Relaxed structures from a DFT study of these cases:
- an O vacancy with added H near the interface of amorphous Al2O3 on amorphous InGa3Zn2O8
- an O vacancy near the interface of amorphous Al2O3 on amorphous InGa3Zn2O8

They can include metastable forms and reference structures, such as a clean host or a free molecule. Learned potentials proposed many of the starting structures, and made any amorphous part.

A periodic cell (Al52Ga30In10O157Zn20, charge +1, net moment 1 μB), relaxed in r2SCAN:
269
Lattice="11 0 0 0 11 0 0 0 25.3497" pbc="T T T"
Ga 8.35 3.903 0.226
O 7.858 9.371 0.206
O 0.27 9.896 0.28
In 2.501 3.897 0.435
Zn 7.546 0.317 0.712
Zn 3.58 0.672 0.685
O 5.582 7.193 0.669
Ga 9.574 9.084 0.922
Ga 5.531 5.235 0.954
Ga 3.44 7.343 0.993
O 3.675 5.466 1.145
O 8.935 5.471 1.129
O 5.782 3.194 1.204
In 10.975 6.186 1.244
O 1.513 7.719 1.182
O 8.969 2.829 1.611
O 2.978 2.285 1.677
Zn 10.915 2.86 1.701
O 3.281 10.089 1.722
O 0.344 0.978 1.763
Zn 1.429 9.692 1.901
O 8.97 10.548 2.129
O 6.265 0.355 2.188
O 0.777 4.46 2.319
O 9.859 7.792 2.321
Ga 6.033 2.101 2.619
Zn 8.286 6.408 2.742
O 6.001 5.524 2.786
O 3.929 7.812 2.775
O 7.245 8.006 3.077
Ga 10.273 0.37 3.161
Zn 8.685 3.691 3.271
Ga 5.616 7.296 3.35
Ga 3.844 9.861 3.444
Ga 2.819 2.013 3.462
In 7.282 10.017 3.475
O 0.368 9.826 3.598
O 7.272 2.47 3.943
O 4.643 2.554 3.862
Zn 4.77 4.59 3.897
O 0.938 6.72 3.864
Ga 10.693 8.068 3.962
O 2.86 0.342 4.128
Ga 1.258 4.816 4.07
O 10.01 1.868 4.268
O 8.723 5.261 4.29
Zn 2.783 7.139 4.311
O 5.412 9.756 4.39
O 1.747 2.952 4.58
O 3.102 5.217 4.667
O 8.67 10.693 4.92
O 2.945 8.91 5.037
Zn 1.592 10.34 5.121
Ga 8.319 1.54 5.203
O 5.166 7.223 5.175
Ga 5.505 2.473 5.552
O 5.913 4.286 5.614
O 10.044 8.017 5.652
Zn 10.728 2.909 5.843
O 0.525 4.713 5.823
Ga 4.611 8.855 5.973
O 6.662 1.158 6.102
In 7.826 5.011 6.198
Zn 4.814 5.862 6.426
O 8.769 2.888 6.489
In 2.456 3.885 6.518
Zn 10.76 6.339 6.596
O 4.064 2.458 6.727
In 9.148 9.605 6.702
O 0.554 10.305 6.694
O 4.549 10.455 6.982
O 7.117 9.188 7.221
O 0.983 2.469 7.429
Ga 6.323 10.83 7.375
O 9.191 5.77 7.487
O 1.334 7.062 7.501
Zn 1.537 0.598 7.737
O 6.328 6.019 7.667
O 3.639 5.108 7.754
O 4.227 8.057 7.792
Ga 0.858 8.757 7.783
O 8.881 0.289 8.082
Ga 4.459 1.945 8.439
In 8.063 2.248 8.47
O 10.129 8.901 8.52
O 6.145 1.193 8.687
Zn 2.894 6.718 8.716
Ga 3.879 9.801 8.664
In 6.198 7.847 8.772
O 3.167 0.757 8.878
O 2.046 9.555 8.886
Ga 5.479 4.852 8.964
O 7.158 4.017 9.123
Ga 0.407 2.755 9.192
Zn 8.79 5.165 9.25
O 9.693 3.26 9.518
O 5.502 9.729 9.626
O 0.279 0.9 9.711
O 4.532 3.316 9.659
O 1.633 3.977 9.84
Ga 9.622 10.951 9.785
O 4.869 6.323 9.977
O 7.784 7.362 10.011
Ga 9.511 7.945 9.959
Zn 1.932 0.052 10.339
O 10.051 6.257 10.41
Zn 6.335 0.267 10.534
O 8.241 1.042 10.561
O 2.104 6.95 10.648
Ga 3.117 3.385 10.818
O 9.796 9.512 11.032
In 0.745 5.417 11.197
O 3 9.813 11.31
O 2.533 1.763 11.494
In 9.195 2.644 11.618
Zn 7.864 6.335 11.746
Ga 4.452 6.402 11.774
Ga 2.188 8.319 11.914
O 5.389 0.99 12.079
O 0.015 3.564 12.073
O 8.214 4.466 12.147
O 3.582 4.69 12.057
O 6.101 6.918 12.448
Zn 3.726 0.16 12.493
O 10.393 1.014 12.699
Ga 1.16 1.545 12.739
Ga 9.848 9.182 12.896
O 3.509 7.511 12.985
O 8.526 7.883 13.018
O 0.627 8.404 13.052
O 0.662 5.69 13.309
Ga 6.268 1.799 13.431
O 2.038 0.063 13.504
Ga 6.767 8.248 13.585
O 8.118 2.035 13.657
O 6.062 3.612 13.694
Al 0.183 4.089 13.844
Zn 4.195 4.124 13.759
Al 7.857 4.111 13.834
O 6.609 10.055 13.869
O 1.373 2.776 14.027
Al 0.718 7.103 14.304
Ga 9.629 1.026 14.42
O 9.61 10.128 14.54
O 9.553 4.012 14.581
O 7.513 5.619 14.799
Al 3.775 7.518 14.815
O 4.231 5.709 14.995
O 5.792 7.627 15.128
O 3.443 9.306 15.141
Al 2.081 10.475 15.143
O 5.553 1.371 15.163
O 2.124 6.835 15.283
O 10.349 7.306 15.37
Al 6.387 10.826 15.39
O 3.332 3.435 15.504
Al 5.893 5.808 15.64
O 10.554 1.885 15.841
Al 1.568 2.528 15.795
O 0.858 4.294 15.834
Al 2.564 5.148 15.835
Al 8.784 6.51 15.756
O 2.355 0.961 16.044
Al 9.988 9.011 16.012
O 0.725 9.662 16.013
O 8.291 8.241 16.125
Al 4.82 2.712 16.199
Al 9.86 3.553 16.355
O 5.847 4.139 16.491
O 5.763 9.78 16.604
Al 6.635 8.204 16.8
Al 4.101 9.318 16.82
O 8.123 2.819 16.903
O 9.037 5.152 16.917
O 4.119 7.605 17.052
O 6.762 6.367 17.191
Al 7.375 4.407 17.358
Al 7.976 1.231 17.588
O 2.658 5.278 17.589
O 4.384 1.946 17.686
O 2.93 10.2 17.651
O 1.624 2.574 17.752
Al 1.202 9.62 17.758
Al 2.757 1.024 17.916
O 10.263 9.118 18.066
O 10.379 3.445 18.165
Al 2.923 6.944 18.152
O 1.471 7.947 18.218
Al 1.301 4.326 18.349
O 6.585 0.579 18.38
O 9.448 0.802 18.427
Al 0.013 1.803 18.518
O 6.943 8.506 18.529
O 0.964 0.215 18.562
O 0.214 5.706 18.566
Al 9.559 5.033 18.948
Al 10.844 7.409 18.95
Al 7.342 6.8 18.967
O 7.601 4.747 19.082
O 9.092 6.842 19.07
Al 5.19 1.521 19.244
Al 9.558 10.249 19.33
O 4.721 9.329 19.572
Al 6.438 9.952 19.551
O 3.438 0.925 19.682
O 3.528 6.763 19.777
O 6.056 2.864 20.145
O 1.966 4.234 20.075
O 6.035 6.405 20.105
O 0.547 1.901 20.231
O 8.086 10.183 20.237
Al 1.083 0.154 20.463
Al 6.215 4.657 20.541
O 5.742 0.419 20.65
Al 4.951 7.809 20.577
O 2.166 9.724 20.58
O 9.88 4.684 20.67
O 0.275 7.469 20.669
Al 3.843 10.441 20.68
Al 3.024 5.471 20.844
O 10.548 10.307 20.753
Al 1.381 3.015 21.253
O 4.449 4.561 21.385
O 6.361 8.722 21.357
Al 6.658 1.761 21.507
Al 1.804 8.145 21.532
Al 0.133 5.808 21.552
O 1.891 6.246 21.945
O 3.688 8.215 21.858
Al 7.728 9.619 21.887
O 8.338 2.34 21.957
O 7.27 4.859 22.027
Al 8.951 4.19 22.133
O 1.087 0.416 22.258
O 2.759 2.439 22.259
O 0.495 3.976 22.401
O 3.974 10.916 22.492
Al 10.717 10.186 22.584
Al 4.207 3.368 22.673
O 9.188 9.058 22.712
O 7.185 0.132 22.832
O 9.856 6.017 22.772
O 5.695 2.429 22.853
O 0.901 8.831 23.031
Al 2.552 0.817 23.052
O 5.086 6.401 23.342
Al 6.649 5.758 23.432
Al 8.553 1.413 23.48
Al 9.326 7.468 23.544
Al 4.276 7.906 23.468
Al 5.447 10.823 23.516
O 10.03 0.484 23.874
O 9.312 3.718 23.932
O 7.643 7.122 24
Al 0.078 3.96 24.079
O 5.495 9.132 24.052
O 4.096 3.482 24.431
O 2.961 8.027 24.627
O 2.14 0.545 24.704
Al 5.746 2.587 24.78
O 6.684 4.589 24.821
Al 1.126 8.393 24.781
O 5.163 0.851 24.915
O 7.57 1.919 24.877
O 0.956 5.168 24.995
O 10.336 7.703 24.984
Al 6.65 8.2 25.042
O 0.555 2.595 25.093
Al 0.436 0.751 25.245

A periodic cell (Al52Ga30In10O157Zn20, charge +2), relaxed in r2SCAN:
269
Lattice="11 0 0 0 11 0 0 0 25.3497" pbc="T T T"
O 7.866 9.384 0.196
Ga 8.338 3.923 0.276
O 0.277 9.906 0.263
In 2.51 3.915 0.457
O 5.578 7.192 0.637
Zn 7.557 0.332 0.682
Zn 3.6 0.68 0.713
Ga 9.583 9.101 0.914
Ga 5.532 5.245 0.972
Ga 3.453 7.364 0.993
O 8.959 5.492 1.104
O 5.812 3.213 1.213
O 3.678 5.485 1.152
O 1.529 7.741 1.172
In 0.004 6.204 1.252
O 9.005 2.84 1.617
O 2.998 2.296 1.684
Zn 10.945 2.869 1.71
O 3.293 10.076 1.709
O 0.359 0.987 1.771
Zn 1.434 9.707 1.9
O 8.982 10.565 2.115
O 6.275 0.368 2.168
O 0.821 4.465 2.296
O 9.863 7.801 2.298
Ga 6.04 2.106 2.63
Zn 8.294 6.405 2.74
O 6.008 5.539 2.795
O 3.947 7.814 2.777
O 7.252 8.011 3.051
Ga 10.272 0.381 3.17
Zn 8.724 3.653 3.308
Ga 5.628 7.308 3.377
Ga 3.852 9.854 3.437
Ga 2.827 2.021 3.469
In 7.284 10.024 3.451
O 0.371 9.837 3.592
O 0.94 6.721 3.811
O 7.284 2.464 3.945
O 4.648 2.558 3.87
Zn 4.779 4.597 3.908
Ga 10.699 8.075 3.94
O 2.871 0.342 4.109
Ga 1.266 4.821 4.06
O 10.001 1.885 4.279
O 8.722 5.254 4.282
Zn 2.777 7.144 4.302
O 5.421 9.752 4.385
O 1.75 2.959 4.581
O 3.104 5.228 4.673
O 8.667 10.696 4.906
O 2.948 8.911 5.024
Zn 1.607 10.354 5.116
Ga 8.302 1.53 5.22
O 5.182 7.226 5.192
Ga 5.469 2.466 5.578
O 5.893 4.277 5.623
O 10.021 8.002 5.609
O 0.51 4.729 5.8
Zn 10.693 2.945 5.868
Ga 4.608 8.861 5.976
O 6.637 1.155 6.105
In 7.806 5.008 6.183
Zn 4.798 5.869 6.438
O 8.745 2.877 6.512
In 2.439 3.909 6.512
Zn 10.739 6.353 6.596
O 4.024 2.458 6.744
In 9.103 9.574 6.674
O 0.579 10.325 6.69
O 4.5 10.465 6.987
O 7.065 9.189 7.201
O 1.36 7.053 7.445
Ga 6.277 10.833 7.379
O 0.957 2.538 7.474
O 9.193 5.708 7.482
Zn 1.49 0.646 7.739
O 6.315 5.991 7.678
Ga 0.872 8.751 7.738
O 3.627 5.107 7.776
O 4.211 8.055 7.781
O 8.864 0.271 8.058
O 10.112 8.751 8.368
Ga 4.396 1.945 8.465
In 8.022 2.243 8.484
O 6.091 1.199 8.688
Zn 2.875 6.735 8.723
Ga 3.834 9.798 8.667
In 6.17 7.841 8.76
O 3.1 0.759 8.911
O 2.017 9.506 8.919
Ga 5.419 4.843 8.975
Ga 0.351 2.787 9.226
O 7.088 3.988 9.184
Zn 8.666 5.201 9.241
O 9.641 3.279 9.599
O 5.463 9.72 9.621
O 0.24 0.925 9.687
O 4.433 3.318 9.684
Ga 9.585 10.964 9.764
O 7.781 7.295 9.937
Ga 9.502 7.919 9.873
O 1.524 3.991 10.01
O 4.843 6.34 9.976
Zn 1.832 0.038 10.343
Zn 6.261 0.27 10.532
O 8.193 1.034 10.516
O 9.982 6.232 10.455
O 2.079 6.965 10.663
Ga 3.069 3.387 10.902
O 9.818 9.476 10.869
In 0.706 5.49 11.243
O 2.939 9.892 11.337
In 9.08 2.606 11.625
O 2.442 1.826 11.66
Ga 4.516 6.426 11.785
Zn 8.021 6.395 11.763
Ga 2.22 8.348 11.916
O 5.376 1.058 12.063
O 3.621 4.714 12.096
O 8.294 4.483 12.229
O 0.01 3.134 12.363
Zn 3.665 0.303 12.452
O 6.191 6.834 12.463
O 10.393 0.403 12.658
Ga 0.96 1.439 12.839
Ga 9.956 9.407 12.805
O 3.607 7.593 12.938
O 8.568 8.052 12.909
O 0.625 8.347 13
O 0.332 5.555 13.286
Ga 6.38 1.489 13.524
O 8.206 1.772 13.473
Ga 6.816 8.271 13.5
O 2.088 0.157 13.604
Zn 4.441 4.094 13.673
O 6.343 10.027 13.785
O 6.191 3.383 13.877
Al 7.802 4.172 13.87
Al 10.995 3.915 14.025
Al 0.648 7.019 14.221
Ga 9.615 0.852 14.425
O 0.388 2.079 14.621
O 9.578 9.991 14.63
O 9.363 3.849 14.782
O 7.5 5.684 14.8
Al 3.822 7.642 14.8
O 4.271 5.765 14.885
O 3.671 9.502 14.942
O 5.387 1.162 15.122
O 2.151 6.889 15.111
O 5.83 7.697 15.122
Al 5.256 10.359 15.104
Al 2.175 10.486 15.215
O 3.41 3.341 15.3
O 1.139 4.273 15.403
O 10.386 7.184 15.427
Al 2.673 5.193 15.628
Al 5.879 5.889 15.632
Al 1.747 2.569 15.771
Al 8.799 6.436 15.828
Al 10.043 8.928 16.003
O 0.799 9.623 16.004
O 2.428 0.989 16.102
Al 4.891 2.647 16.113
O 9.185 1.4 16.156
O 8.36 8.157 16.2
Al 9.229 3.256 16.495
O 5.69 4.239 16.459
O 5.706 9.754 16.685
Al 6.708 8.26 16.774
O 8.826 5.05 16.988
O 4.041 7.656 17.032
O 6.654 6.402 17.246
O 7.61 2.838 17.272
O 2.671 5.254 17.423
Al 7.086 4.504 17.516
Al 8.063 1.192 17.633
O 2.938 10.175 17.575
O 4.431 1.965 17.662
O 1.553 2.647 17.68
Al 4.347 9.244 17.689
Al 1.213 9.598 17.756
Al 2.786 1.016 17.917
O 10.144 3.285 18.068
Al 2.887 6.879 18.08
O 10.305 9.106 18.084
O 1.464 7.898 18.197
Al 1.428 4.346 18.338
O 6.666 0.466 18.398
O 1.008 0.242 18.537
O 0.2 5.598 18.457
O 6.949 8.518 18.546
O 9.45 0.775 18.642
Al 10.967 1.788 18.577
Al 9.521 4.964 18.872
Al 10.847 7.345 18.903
Al 7.338 6.814 19.015
O 9.105 6.805 19.003
Al 5.284 1.525 19.199
O 7.515 4.828 19.191
Al 9.596 10.19 19.396
O 4.706 9.319 19.453
O 3.468 0.935 19.642
Al 6.529 9.964 19.602
O 3.532 6.748 19.711
O 2.026 4.25 20.05
O 0.605 1.924 20.229
O 6.088 2.824 20.195
O 6.031 6.437 20.176
O 8.145 10.134 20.321
Al 1.127 0.159 20.464
O 5.698 0.373 20.614
Al 6.216 4.647 20.592
O 9.899 4.68 20.613
O 0.283 7.429 20.622
Al 4.949 7.79 20.596
O 2.232 9.742 20.555
Al 3.902 10.515 20.703
Al 3.057 5.5 20.849
O 10.629 10.263 20.775
Al 1.43 3.037 21.251
O 6.305 8.81 21.286
O 4.461 4.565 21.386
Al 0.141 5.8 21.537
Al 1.797 8.164 21.513
Al 6.685 1.689 21.582
O 3.695 8.215 21.831
O 1.903 6.262 21.928
O 8.368 2.365 21.95
Al 7.695 9.638 21.96
Al 8.959 4.218 22.079
O 7.285 4.872 22.053
O 1.115 0.434 22.256
O 2.784 2.459 22.266
O 0.517 4.001 22.377
O 3.976 10.935 22.507
Al 10.726 10.217 22.605
Al 4.23 3.386 22.693
O 9.185 9.079 22.746
O 7.077 0.142 22.779
O 9.842 5.984 22.759
O 5.712 2.454 22.874
O 0.906 8.839 23.011
Al 2.564 0.842 23.073
O 5.095 6.411 23.288
Al 6.655 5.772 23.447
Al 9.339 7.466 23.543
Al 4.279 7.907 23.46
Al 5.441 10.83 23.545
Al 8.783 1.756 23.577
O 10.081 0.565 23.891
O 9.35 3.611 23.915
O 7.647 7.146 23.982
O 5.503 9.127 24.036
Al 0.124 3.977 24.07
O 4.11 3.505 24.446
O 2.966 8.03 24.609
O 2.164 0.553 24.719
Al 5.76 2.597 24.79
O 6.706 4.615 24.832
Al 1.137 8.4 24.772
O 5.176 0.865 24.936
O 7.59 1.959 24.884
O 0.97 5.197 24.98
O 10.358 7.702 24.967
Al 6.659 8.213 25.047
O 0.602 2.618 25.092
Al 0.468 0.765 25.264

A periodic cell (Al52Ga30In10O157Zn20, charge +2), relaxed in r2SCAN:
269
Lattice="11 0 0 0 11 0 0 0 25.3497" pbc="T T T"
O 7.865 9.388 0.196
Ga 8.334 3.93 0.278
O 0.275 9.91 0.266
In 2.508 3.916 0.457
O 5.574 7.196 0.632
Zn 7.556 0.336 0.681
Zn 3.601 0.68 0.709
Ga 9.58 9.102 0.919
Ga 5.53 5.248 0.97
Ga 3.451 7.365 0.99
O 3.676 5.487 1.149
O 8.953 5.5 1.109
O 5.814 3.217 1.211
O 1.527 7.743 1.172
In 0 6.208 1.254
O 8.998 2.848 1.622
O 2.997 2.295 1.681
Zn 10.938 2.873 1.711
O 3.288 10.082 1.714
O 0.355 0.992 1.772
Zn 1.43 9.705 1.903
O 8.978 10.566 2.118
O 6.272 0.369 2.167
O 0.817 4.468 2.295
O 9.862 7.804 2.307
Ga 6.039 2.108 2.627
O 6.006 5.541 2.792
Zn 8.291 6.403 2.751
O 3.944 7.816 2.773
O 7.25 8.013 3.052
Ga 10.269 0.382 3.17
Zn 8.716 3.656 3.317
Ga 5.626 7.311 3.375
Ga 3.848 9.856 3.441
Ga 2.825 2.016 3.465
In 7.28 10.027 3.455
O 0.366 9.836 3.597
O 0.933 6.719 3.821
O 7.279 2.461 3.948
O 4.645 2.557 3.866
Zn 4.781 4.597 3.909
Ga 10.694 8.075 3.953
O 2.864 0.34 4.117
Ga 1.264 4.818 4.061
O 9.993 1.883 4.28
O 8.712 5.253 4.298
Zn 2.775 7.14 4.291
O 5.416 9.748 4.388
O 1.747 2.956 4.573
O 3.101 5.226 4.668
O 8.664 10.69 4.912
O 2.942 8.905 5.023
Zn 1.601 10.346 5.122
Ga 8.298 1.526 5.226
O 5.176 7.221 5.188
Ga 5.467 2.462 5.573
O 5.888 4.272 5.627
O 10.027 8 5.631
O 0.507 4.718 5.801
Zn 10.685 2.935 5.865
Ga 4.598 8.85 5.978
O 6.63 1.144 6.098
In 7.799 4.998 6.205
Zn 4.785 5.868 6.436
O 8.74 2.868 6.523
In 2.437 3.889 6.508
Zn 10.735 6.334 6.599
O 4.021 2.441 6.739
In 9.105 9.573 6.685
O 0.567 10.302 6.695
O 4.499 10.452 6.992
O 7.069 9.179 7.212
O 0.951 2.505 7.449
Ga 6.279 10.823 7.369
O 9.188 5.712 7.5
O 1.332 7.04 7.482
Zn 1.491 0.619 7.74
O 6.308 5.993 7.673
O 3.618 5.093 7.765
O 4.204 8.04 7.777
Ga 0.855 8.74 7.761
O 8.856 0.264 8.059
O 10.103 8.808 8.442
Ga 4.398 1.926 8.458
In 8.019 2.222 8.508
O 6.088 1.176 8.687
Zn 2.86 6.706 8.736
Ga 3.833 9.778 8.669
In 6.168 7.83 8.767
O 3.097 0.748 8.914
O 2.018 9.493 8.924
Ga 5.422 4.834 8.961
Ga 0.355 2.759 9.2
O 7.098 3.987 9.154
Zn 8.713 5.148 9.259
O 9.652 3.243 9.618
O 5.448 9.694 9.64
O 0.234 0.893 9.671
O 4.452 3.305 9.672
Ga 9.58 10.927 9.764
O 1.535 3.974 9.946
Ga 9.496 7.889 9.905
O 4.816 6.325 9.96
O 7.768 7.298 9.974
Zn 1.826 0.026 10.348
Zn 6.263 0.244 10.534
O 8.187 1 10.521
O 9.993 6.205 10.463
O 2.057 6.913 10.693
Ga 3.065 3.379 10.86
O 9.8 9.46 10.939
In 0.687 5.396 11.289
O 2.911 9.864 11.346
O 2.446 1.824 11.634
In 9.172 2.528 11.662
Zn 7.958 6.304 11.751
Ga 4.451 6.415 11.763
Ga 2.184 8.32 11.913
O 5.343 1.042 12.046
O 3.563 4.707 12.075
O 8.297 4.418 12.214
O 0.103 3.308 12.341
Zn 3.637 0.277 12.448
O 6.136 6.783 12.45
O 10.322 0.71 12.587
Ga 0.987 1.537 12.835
Ga 9.877 9.243 12.819
O 3.573 7.58 12.947
O 8.519 7.936 12.944
O 0.607 8.361 13.026
O 0.346 5.62 13.339
Ga 6.311 1.557 13.492
O 8.13 1.876 13.529
Ga 6.755 8.222 13.477
O 2.035 0.171 13.583
Zn 4.375 4.127 13.665
O 6.319 9.982 13.75
O 6.123 3.425 13.869
Al 7.803 4.102 13.859
Al 0.025 3.983 14.053
Al 0.663 7.058 14.272
Ga 9.59 0.903 14.376
O 9.609 10.021 14.53
O 0.431 2.159 14.599
O 9.385 3.858 14.778
O 7.498 5.651 14.783
Al 3.817 7.655 14.804
O 4.251 5.772 14.894
O 3.653 9.521 14.923
O 5.364 1.167 15.094
O 5.808 7.682 15.113
Al 5.25 10.363 15.071
O 2.155 6.931 15.169
Al 2.156 10.512 15.196
O 3.398 3.36 15.308
O 10.374 7.223 15.445
O 1.134 4.324 15.468
Al 5.879 5.872 15.61
Al 2.672 5.225 15.668
Al 1.75 2.603 15.785
Al 8.778 6.455 15.81
Al 10.025 8.966 15.981
O 0.774 9.656 15.993
O 2.412 1.008 16.095
O 9.225 1.392 16.138
Al 4.885 2.656 16.097
O 8.337 8.201 16.152
Al 9.257 3.271 16.485
O 5.687 4.24 16.465
O 5.699 9.769 16.657
Al 6.69 8.268 16.753
O 8.841 5.066 16.976
O 4.056 7.675 17.049
O 7.632 2.844 17.233
O 6.676 6.41 17.216
Al 7.102 4.509 17.495
O 2.692 5.274 17.456
Al 8.075 1.2 17.614
O 4.436 1.965 17.646
O 2.931 10.189 17.562
O 1.564 2.662 17.693
Al 4.349 9.271 17.683
Al 1.204 9.617 17.743
Al 2.786 1.028 17.91
O 10.154 3.299 18.064
Al 2.892 6.908 18.093
O 10.295 9.127 18.071
O 1.46 7.92 18.191
Al 1.432 4.364 18.345
O 6.675 0.477 18.381
O 1.006 0.254 18.537
O 0.203 5.615 18.456
O 6.938 8.527 18.525
O 9.452 0.794 18.638
Al 10.972 1.803 18.579
Al 9.523 4.981 18.863
Al 10.845 7.362 18.895
Al 7.335 6.825 18.995
O 9.103 6.822 18.991
Al 5.289 1.535 19.187
O 7.518 4.836 19.173
O 4.707 9.338 19.447
Al 9.598 10.207 19.39
O 3.474 0.949 19.633
Al 6.531 9.973 19.59
O 3.524 6.772 19.726
O 2.02 4.266 20.059
O 0.605 1.934 20.232
O 6.092 2.835 20.184
O 6.027 6.446 20.156
O 8.145 10.139 20.309
Al 1.126 0.169 20.464
O 5.705 0.385 20.602
Al 6.217 4.658 20.58
O 9.898 4.696 20.605
O 0.286 7.442 20.615
Al 4.947 7.802 20.592
O 2.235 9.757 20.554
Al 3.904 10.53 20.697
O 10.627 10.275 20.773
Al 3.055 5.513 20.856
Al 1.426 3.049 21.254
O 6.308 8.817 21.276
O 4.461 4.574 21.381
Al 0.139 5.814 21.532
Al 1.8 8.177 21.511
Al 6.687 1.7 21.575
O 3.696 8.232 21.833
O 8.37 2.376 21.949
O 1.899 6.275 21.934
O 7.285 4.883 22.044
Al 7.695 9.646 21.951
Al 8.962 4.232 22.076
O 1.115 0.443 22.256
O 2.781 2.47 22.267
O 0.506 4.008 22.377
O 3.98 10.951 22.5
Al 10.724 10.226 22.604
Al 4.231 3.394 22.689
O 9.183 9.087 22.742
O 7.077 0.149 22.77
O 9.839 5.996 22.753
O 5.713 2.463 22.869
O 0.903 8.848 23.01
Al 2.564 0.851 23.072
O 5.094 6.42 23.28
Al 6.653 5.778 23.441
Al 9.336 7.475 23.541
Al 4.278 7.916 23.46
Al 5.443 10.839 23.54
Al 8.784 1.766 23.576
O 10.08 0.572 23.89
O 9.346 3.621 23.917
O 7.645 7.151 23.98
O 5.503 9.135 24.033
Al 0.12 3.982 24.072
O 4.11 3.511 24.444
O 2.963 8.036 24.609
O 2.163 0.557 24.718
Al 5.76 2.603 24.787
O 6.704 4.62 24.828
Al 1.133 8.406 24.772
O 5.176 0.871 24.932
O 7.589 1.963 24.882
O 0.967 5.201 24.982
O 10.354 7.707 24.968
Al 6.657 8.218 25.045
O 0.599 2.623 25.093
Al 0.467 0.768 25.265
